Relaxed structures from a DFT study of a neutral Al atom on Si's site in H-covered 4H-SiC(0001)

They can include metastable forms and reference structures, such as a clean host or a free molecule. Learned potentials proposed many of the starting structures, and made any amorphous part.

A slab (AlC60H24Si59), relaxed in r2SCAN+rVV10 with the first 36 atoms held:
144
Lattice="10.6518 0 0 -5.3259 9.2247 0 0 0 25" pbc="T T F"
H 3.551 0 6
H 8.877 0 6
H 0.888 1.538 6
H 6.213 1.538 6
H -1.775 3.075 6
H 3.551 3.075 6
H 0.888 4.612 6
H 6.213 4.612 6
H -1.775 6.15 6
H 3.551 6.15 6
H -4.438 7.687 6
H 0.888 7.687 6
C 3.551 0 7.08
C 8.877 0 7.08
C 0.888 1.538 7.08
C 6.213 1.538 7.08
C -1.775 3.075 7.08
C 3.551 3.075 7.08
C 0.888 4.612 7.08
C 6.213 4.612 7.08
C -1.775 6.15 7.08
C 3.551 6.15 7.08
C -4.438 7.687 7.08
C 0.888 7.687 7.08
Si 1.775 0 7.707
Si 7.101 0 7.707
Si -0.888 1.538 7.707
Si 4.438 1.538 7.707
Si 1.775 3.075 7.707
Si 7.101 3.075 7.707
Si -0.888 4.612 7.707
Si 4.438 4.612 7.707
Si -3.551 6.15 7.707
Si 1.775 6.15 7.707
Si -0.888 7.687 7.707
Si 4.438 7.687 7.707
C 1.775 0 9.595
C 7.101 -0.001 9.594
C -0.888 1.537 9.595
C 4.438 1.537 9.595
C 1.775 3.074 9.595
C 7.101 3.074 9.595
C -0.887 4.612 9.595
C 4.438 4.611 9.595
C -3.551 6.149 9.594
C 1.775 6.149 9.595
C -0.888 7.687 9.595
C 4.437 7.686 9.595
Si 3.55 0 10.225
Si 0.888 1.537 10.226
Si 6.213 1.536 10.224
Si -1.775 3.074 10.225
Si 3.55 3.074 10.227
Si 0.888 4.611 10.227
Si 6.213 4.611 10.224
Si -1.776 6.149 10.224
Si 3.55 6.148 10.226
Si 0.887 7.686 10.224
Si 6.213 7.686 10.224
Si 3.55 9.224 10.224
C 3.55 0.001 12.108
C 0.888 1.538 12.109
C 6.214 1.537 12.105
C -1.774 3.075 12.108
C 3.55 3.075 12.11
C 0.888 4.612 12.11
C 6.214 4.612 12.106
C -1.776 6.15 12.105
C 3.549 6.147 12.109
C 0.887 7.687 12.106
C 6.213 7.686 12.105
C 3.549 9.224 12.105
Si 7.989 1.536 12.742
Si 5.325 3.072 12.745
Si 7.988 4.611 12.743
Si -0.002 6.148 12.745
Si 5.324 6.148 12.743
Si -2.664 7.687 12.742
Si 2.662 7.685 12.743
Si -0.001 9.223 12.743
Si 5.325 9.223 12.742
Si 2.662 1.538 12.752
Si 0.001 3.074 12.752
Si 2.661 4.609 12.755
C 5.327 0.003 14.63
C 2.663 1.541 14.639
C 7.993 1.539 14.629
C 0.003 3.077 14.639
C 5.33 3.075 14.627
C -2.661 4.615 14.63
C 2.662 4.611 14.642
C 5.325 6.149 14.63
C -0.002 6.153 14.627
C -2.664 7.692 14.629
C 2.663 7.686 14.63
C 5.325 9.223 14.624
Si 3.552 0.007 15.269
Si 8.88 0.003 15.263
Si 0.891 1.543 15.29
Si 6.219 1.542 15.264
Si -1.77 3.08 15.269
Si 3.555 3.079 15.297
Si 0.889 4.618 15.297
Si 6.216 4.614 15.265
Si 3.55 6.15 15.27
Si -1.774 6.157 15.264
Si -4.438 7.691 15.263
Si 0.888 7.69 15.265
C 3.551 0 17.147
C 0.849 1.469 17.139
C 6.231 1.528 17.141
C -1.775 3.075 17.147
C 3.611 3.065 17.148
C 6.219 4.612 17.143
C 0.849 4.66 17.148
C 3.546 6.142 17.148
C -1.792 6.16 17.141
C 0.885 7.692 17.143
C 6.206 7.672 17.14
C 3.542 9.211 17.14
Si 7.104 0.001 17.77
Si 4.455 1.547 17.772
Si 9.764 1.535 17.774
Si 7.106 3.077 17.769
Si -0.887 4.632 17.772
Si 4.444 4.605 17.775
Si -3.551 6.153 17.77
Si 1.766 6.151 17.775
Si -0.888 7.692 17.769
Si 4.437 7.685 17.768
Si -3.553 9.223 17.774
Al 1.782 3.086 17.952
H 4.481 1.513 19.261
H 9.728 1.523 19.263
H 7.097 3.076 19.258
H -0.93 4.637 19.261
H 4.468 4.634 19.264
H 1.779 6.187 19.264
H 7.098 6.153 19.259
H -0.885 7.684 19.258
H 4.441 7.692 19.257
H -3.545 9.186 19.262
H 1.78 9.223 19.259
H 1.77 3.065 19.545

A slab (AlC60H24Si59), relaxed in r2SCAN+rVV10 with the first 36 atoms held:
144
Lattice="10.6518 0 0 -5.3259 9.2247 0 0 0 25" pbc="T T F"
H 3.551 0 6
H 8.877 0 6
H 0.888 1.538 6
H 6.213 1.538 6
H -1.775 3.075 6
H 3.551 3.075 6
H 0.888 4.612 6
H 6.213 4.612 6
H -1.775 6.15 6
H 3.551 6.15 6
H -4.438 7.687 6
H 0.888 7.687 6
C 3.551 0 7.08
C 8.877 0 7.08
C 0.888 1.538 7.08
C 6.213 1.538 7.08
C -1.775 3.075 7.08
C 3.551 3.075 7.08
C 0.888 4.612 7.08
C 6.213 4.612 7.08
C -1.775 6.15 7.08
C 3.551 6.15 7.08
C -4.438 7.687 7.08
C 0.888 7.687 7.08
Si 1.775 0 7.707
Si 7.101 0 7.707
Si -0.888 1.538 7.707
Si 4.438 1.538 7.707
Si 1.775 3.075 7.707
Si 7.101 3.075 7.707
Si -0.888 4.612 7.707
Si 4.438 4.612 7.707
Si -3.551 6.15 7.707
Si 1.775 6.15 7.707
Si -0.888 7.687 7.707
Si 4.438 7.687 7.707
C 1.775 -0.001 9.595
C -0.888 1.536 9.595
C 4.437 1.536 9.595
C 1.774 3.073 9.595
C 7.1 3.073 9.594
C -0.888 4.611 9.594
C 4.437 4.612 9.594
C 1.775 6.149 9.594
C 7.101 6.148 9.594
C -0.888 7.685 9.594
C 4.438 7.686 9.594
C 1.774 9.224 9.594
Si 8.875 -0.001 10.225
Si 0.887 1.536 10.235
Si 6.211 1.536 10.226
Si 3.549 3.073 10.226
Si 8.874 3.073 10.226
Si 0.888 4.611 10.226
Si 6.212 4.611 10.225
Si -1.776 6.147 10.226
Si 3.55 6.148 10.226
Si -4.438 7.685 10.225
Si 0.887 7.685 10.225
Si -1.776 9.222 10.226
C 8.873 0 12.103
C 0.888 1.538 12.118
C 6.212 1.537 12.109
C 3.551 3.077 12.104
C 8.873 3.075 12.103
C 0.89 4.614 12.104
C 6.213 4.612 12.107
C -1.774 6.148 12.109
C 3.551 6.149 12.108
C -4.436 7.684 12.103
C 0.888 7.687 12.107
C -1.774 9.221 12.103
Si 7.988 1.537 12.746
Si 5.323 3.073 12.748
Si 2.661 4.608 12.748
Si 7.986 4.61 12.748
Si 0 6.146 12.748
Si 5.325 6.148 12.748
Si -2.664 7.686 12.747
Si 2.662 7.686 12.748
Si -0.001 9.221 12.749
Si 2.67 1.532 12.762
Si -0.008 3.079 12.762
Si 5.32 9.215 12.758
C 2.742 1.538 14.615
C 7.994 1.544 14.634
C -0.039 3.144 14.615
C 5.336 3.084 14.635
C 2.664 4.614 14.635
C 7.978 4.625 14.636
C 5.325 6.143 14.635
C 0.003 6.163 14.635
C -2.66 7.694 14.634
C 2.658 7.683 14.635
C 0.017 9.222 14.636
C 5.287 9.157 14.612
Si 3.564 0.019 15.268
Si 8.886 0.007 15.271
Si 6.222 1.546 15.269
Al 0.897 1.554 15.324
Si -1.766 3.096 15.267
Si 3.558 3.076 15.27
Si 0.885 4.619 15.27
Si 6.218 4.623 15.271
Si -1.772 6.162 15.269
Si 3.555 6.157 15.27
Si -4.437 7.699 15.272
Si 0.894 7.697 15.271
C 6.215 4.616 17.15
C 0.89 7.691 17.15
C 3.554 0.003 17.152
C 8.877 0.004 17.154
C 6.216 1.541 17.15
C -1.774 3.079 17.152
C 3.552 3.079 17.153
C 0.89 4.616 17.153
C -1.773 6.155 17.15
C 3.552 6.153 17.152
C -4.435 7.691 17.154
C 0.889 1.54 17.323
Si 7.105 0.005 17.772
Si 4.44 1.543 17.771
Si 9.754 1.545 17.823
Si 1.784 3.091 17.823
Si 7.106 3.082 17.771
Si -0.884 4.616 17.771
Si 4.442 4.617 17.773
Si -3.549 6.155 17.772
Si 1.777 6.155 17.773
Si -0.884 7.695 17.771
Si 4.443 7.695 17.772
Si -3.54 9.22 17.824
H 7.094 0.001 19.262
H 4.444 1.543 19.262
H 9.582 1.545 19.307
H 7.095 3.085 19.261
H 1.869 3.238 19.307
H -0.886 4.62 19.262
H 4.449 4.624 19.263
H -3.547 6.145 19.263
H 1.779 6.166 19.263
H -0.876 7.687 19.262
H 4.441 7.693 19.263
H -3.453 9.071 19.307

A slab (AlC60H24Si59), relaxed in r2SCAN+rVV10 with the first 36 atoms held:
144
Lattice="10.6518 0 0 -5.3259 9.2247 0 0 0 25" pbc="T T F"
H 3.551 0 6
H 8.877 0 6
H 0.888 1.538 6
H 6.213 1.538 6
H -1.775 3.075 6
H 3.551 3.075 6
H 0.888 4.612 6
H 6.213 4.612 6
H -1.775 6.15 6
H 3.551 6.15 6
H -4.438 7.687 6
H 0.888 7.687 6
C 3.551 0 7.08
C 8.877 0 7.08
C 0.888 1.538 7.08
C 6.213 1.538 7.08
C -1.775 3.075 7.08
C 3.551 3.075 7.08
C 0.888 4.612 7.08
C 6.213 4.612 7.08
C -1.775 6.15 7.08
C 3.551 6.15 7.08
C -4.438 7.687 7.08
C 0.888 7.687 7.08
Si 1.775 0 7.707
Si 7.101 0 7.707
Si -0.888 1.538 7.707
Si 4.438 1.538 7.707
Si 1.775 3.075 7.707
Si 7.101 3.075 7.707
Si -0.888 4.612 7.707
Si 4.438 4.612 7.707
Si -3.551 6.15 7.707
Si 1.775 6.15 7.707
Si -0.888 7.687 7.707
Si 4.438 7.687 7.707
C 4.435 1.534 9.594
C 9.753 1.534 9.584
C 1.774 3.071 9.594
C 7.096 3.072 9.595
C -0.889 4.607 9.595
C 4.441 4.617 9.584
C -3.551 6.149 9.595
C 1.776 6.144 9.595
C -0.885 7.676 9.584
C 4.437 7.686 9.595
C -3.552 9.223 9.594
C 1.771 9.22 9.595
Si 0.874 1.532 10.237
Si 6.206 1.532 10.23
Si 3.552 3.077 10.235
Si 8.87 3.069 10.229
Si 0.887 4.603 10.23
Si 6.21 4.61 10.229
Si -1.776 6.144 10.229
Si 3.55 6.146 10.229
Si -4.438 7.687 10.23
Si 0.885 7.679 10.229
Si -1.773 9.21 10.237
Si 3.546 9.222 10.229
C 0.808 1.54 12.083
C 6.209 1.536 12.113
C 3.592 3.148 12.082
C 8.86 3.08 12.112
C 0.889 4.607 12.113
C 6.222 4.622 12.112
C -1.773 6.139 12.112
C 3.555 6.162 12.112
C -4.436 7.692 12.113
C 0.9 7.676 12.112
C -1.733 9.157 12.083
C 3.54 9.221 12.112
Si 10.646 0.009 12.746
Si 7.98 1.533 12.749
Si -0.011 3.057 12.744
Si 5.317 3.078 12.747
Si 2.671 4.606 12.747
Si 0.001 6.14 12.749
Si 5.326 6.151 12.749
Si -2.653 7.686 12.746
Si -0.01 9.206 12.744
Al 2.658 1.53 12.765
Si 7.985 4.608 12.751
Si 2.661 7.682 12.751
C 0.001 0.004 14.641
C 7.988 1.538 14.638
C 0 3.072 14.64
C 5.324 3.077 14.641
C -2.663 4.613 14.64
C 2.666 4.612 14.641
C 0.001 6.149 14.638
C 5.327 6.152 14.639
C -2.66 7.69 14.641
C 2.664 7.688 14.64
C -0.002 9.223 14.64
C 2.664 1.539 14.736
Si 3.548 0.014 15.292
Si 8.881 0.005 15.271
Si 0.901 1.542 15.292
Si 6.211 1.54 15.268
Si -1.772 3.077 15.271
Si 3.547 3.07 15.292
Si 0.891 4.612 15.268
Si 6.213 4.615 15.271
Si -1.773 6.156 15.271
Si 3.553 6.151 15.271
Si -4.434 7.695 15.269
Si 0.888 7.692 15.271
C 8.875 0.001 17.155
C 0.876 1.538 17.183
C 6.213 1.538 17.153
C 3.557 3.086 17.183
C 8.874 3.075 17.155
C 0.888 4.612 17.153
C 6.214 4.615 17.155
C -1.773 6.149 17.155
C 3.553 6.152 17.155
C -4.437 7.689 17.154
C 0.889 7.685 17.155
C -1.769 9.215 17.184
Si 1.775 0 17.789
Si 7.1 0.001 17.773
Si 4.441 1.539 17.789
Si 9.755 1.539 17.789
Si 1.775 3.078 17.789
Si 7.1 3.077 17.773
Si -0.887 4.612 17.773
Si 4.444 4.622 17.789
Si -3.548 6.153 17.773
Si 1.778 6.15 17.773
Si -0.882 7.681 17.789
Si 4.439 7.691 17.773
H 7.099 0 19.264
H 4.46 1.54 19.28
H 9.719 1.539 19.28
H 1.766 3.095 19.28
H 7.099 3.077 19.264
H -0.887 4.61 19.264
H 4.462 4.653 19.28
H 1.779 6.149 19.264
H -3.547 6.153 19.264
H -0.864 7.649 19.28
H 4.439 7.692 19.264
H -3.56 9.209 19.28

A slab (AlC60H23Si59), relaxed in r2SCAN+rVV10 with the first 36 atoms held:
143
Lattice="10.6518 0 0 -5.3259 9.2247 0 0 0 25" pbc="T T F"
H 3.551 0 6
H 8.877 0 6
H 0.888 1.538 6
H 6.213 1.538 6
H -1.775 3.075 6
H 3.551 3.075 6
H 0.888 4.612 6
H 6.213 4.612 6
H -1.775 6.15 6
H 3.551 6.15 6
H -4.438 7.687 6
H 0.888 7.687 6
C 3.551 0 7.08
C 8.877 0 7.08
C 0.888 1.538 7.08
C 6.213 1.538 7.08
C -1.775 3.075 7.08
C 3.551 3.075 7.08
C 0.888 4.612 7.08
C 6.213 4.612 7.08
C -1.775 6.15 7.08
C 3.551 6.15 7.08
C -4.438 7.687 7.08
C 0.888 7.687 7.08
Si 1.775 0 7.707
Si 7.101 0 7.707
Si -0.888 1.538 7.707
Si 4.438 1.538 7.707
Si 1.775 3.075 7.707
Si 7.101 3.075 7.707
Si -0.888 4.612 7.707
Si 4.438 4.612 7.707
Si -3.551 6.15 7.707
Si 1.775 6.15 7.707
Si -0.888 7.687 7.707
Si 4.438 7.687 7.707
C 1.775 0 9.596
C 7.101 0 9.594
C -0.887 1.538 9.596
C 4.438 1.538 9.596
C 1.775 3.075 9.596
C 7.102 3.075 9.595
C -0.887 4.613 9.596
C 4.438 4.612 9.596
C -3.551 6.15 9.594
C 1.775 6.149 9.596
C -0.888 7.688 9.595
C 4.438 7.686 9.595
Si 3.55 0.001 10.225
Si 8.876 0 10.223
Si 0.888 1.538 10.226
Si 6.214 1.537 10.223
Si -1.774 3.075 10.225
Si 3.551 3.074 10.226
Si 0.888 4.612 10.226
Si 6.214 4.613 10.223
Si 3.55 6.148 10.225
Si -1.776 6.15 10.223
Si -4.438 7.687 10.223
Si 0.888 7.688 10.223
C 3.55 0.002 12.109
C 8.875 -0.001 12.105
C 0.887 1.537 12.111
C 6.215 1.537 12.104
C -1.773 3.075 12.108
C 3.551 3.074 12.111
C 0.888 4.613 12.111
C 6.215 4.613 12.105
C 3.55 6.148 12.109
C -1.776 6.151 12.105
C 0.888 7.689 12.105
C 6.213 7.685 12.105
Si 5.326 0.001 12.74
Si 2.662 1.538 12.747
Si 7.99 1.537 12.74
Si 0.001 3.075 12.747
Si 5.33 3.074 12.737
Si -2.662 4.613 12.74
Si 2.662 4.611 12.747
Si 5.326 6.148 12.74
Si -0.002 6.153 12.737
Si -2.664 7.688 12.74
Si 2.662 7.686 12.74
Si 5.324 9.221 12.737
C 5.325 0.003 14.629
C 2.661 1.539 14.642
C 7.993 1.537 14.629
C 0.003 3.075 14.642
C 5.338 3.075 14.624
C -2.659 4.614 14.629
C 2.662 4.609 14.642
C 5.325 6.146 14.629
C -0.006 6.159 14.624
C -2.666 7.69 14.629
C 2.661 7.684 14.629
C 5.32 9.215 14.624
Si 3.551 -0.001 15.261
Si 0.877 1.519 15.263
Si 6.22 1.536 15.258
Si -1.775 3.075 15.261
Si 3.571 3.074 15.263
Si 0.878 4.63 15.263
Si 6.219 4.613 15.258
Si 3.551 6.149 15.261
Si -1.779 6.155 15.258
Si 0.886 7.693 15.258
Si 6.211 7.682 15.258
Si 3.547 9.22 15.258
C 3.55 0.001 17.144
C 6.23 1.533 17.141
C -1.773 3.075 17.144
C 6.23 4.617 17.14
C 3.55 6.148 17.144
C -1.788 6.162 17.141
C 0.884 7.704 17.141
C 6.21 7.671 17.14
C 3.538 9.213 17.14
C 0.842 1.458 17.152
C 3.642 3.075 17.152
C 0.842 4.691 17.153
Al 1.775 3.075 17.536
Si 7.101 0 17.759
Si 4.462 1.528 17.761
Si 9.744 1.521 17.761
Si 7.104 3.075 17.759
Si -0.908 4.629 17.761
Si 4.462 4.622 17.761
Si -3.551 6.15 17.759
Si 1.771 6.175 17.761
Si -0.889 7.689 17.759
Si 4.437 7.685 17.759
Si -3.555 9.199 17.761
H 7.102 0 19.251
H 4.469 1.51 19.255
H 9.725 1.524 19.255
H 7.098 3.075 19.25
H -0.927 4.625 19.255
H 4.469 4.64 19.254
H -3.551 6.15 19.251
H 1.784 6.19 19.255
H -0.886 7.685 19.25
H 4.44 7.69 19.251
H -3.542 9.184 19.255
